Relaxed structures from a DFT study of a free-standing (10-10) film of 6 cation layers cut from wurtzite (P63mc) ZnO; 2×1 cell, with 1 × (O replaced by 2 F) on each face per 34 Å² cell

They can include metastable forms, forms that only their symmetry keeps from distorting, and reference structures, such as a clean host or a free molecule. Many lattices were held, and may come from another functional. Learned potentials proposed many of the starting structures, and made any amorphous part.

A film (4 F, 22 O and 24 Zn atoms), relaxed in r2SCAN+rVV10:
50
Lattice="6.4613 0 0 0 5.2 0 0 0 31.7" pbc="T T F"
F 4.99 5.012 7.014
Zn 3.437 0.022 8.33
O 3.251 1.905 8.413
Zn 6.355 5.031 8.359
F 6.445 1.884 8.609
O 1.625 4.58 9.082
Zn 1.748 2.617 9.278
Zn 4.693 2.565 9.424
O 4.861 4.485 9.521
Zn 1.622 5.186 11.041
O 1.612 1.962 11.136
O 4.848 1.943 11.284
Zn 4.854 5.181 11.323
Zn 0.033 2.587 12.124
Zn 3.195 2.578 12.142
O 0.078 4.561 12.11
O 3.165 4.555 12.106
O 0.027 1.959 13.993
O 3.212 1.954 14.002
Zn 0.038 5.184 13.977
Zn 3.203 5.179 13.976
Zn 4.853 2.582 14.885
O 4.851 4.56 14.864
Zn 1.617 2.581 14.968
O 1.621 4.554 14.953
O 4.852 1.954 16.748
Zn 4.849 5.181 16.733
O 1.622 1.96 16.837
Zn 1.624 5.183 16.816
Zn 3.27 2.584 17.724
Zn 6.435 2.58 17.725
O 3.259 4.558 17.708
O 6.444 4.554 17.699
O 3.312 1.959 19.591
O 6.399 1.953 19.594
Zn 3.267 5.186 19.577
Zn 6.429 5.177 19.559
Zn 1.626 2.577 20.378
O 1.62 4.538 20.415
O 4.846 4.558 20.564
Zn 4.856 2.582 20.66
O 1.633 1.872 22.178
Zn 1.466 5.15 22.277
Zn 4.984 0.005 22.424
O 4.86 1.968 22.618
F 3.219 4.469 23.091
Zn 3.128 2.413 23.34
O 0.024 4.49 23.287
Zn 0.211 2.606 23.371
F 1.764 2.394 24.686
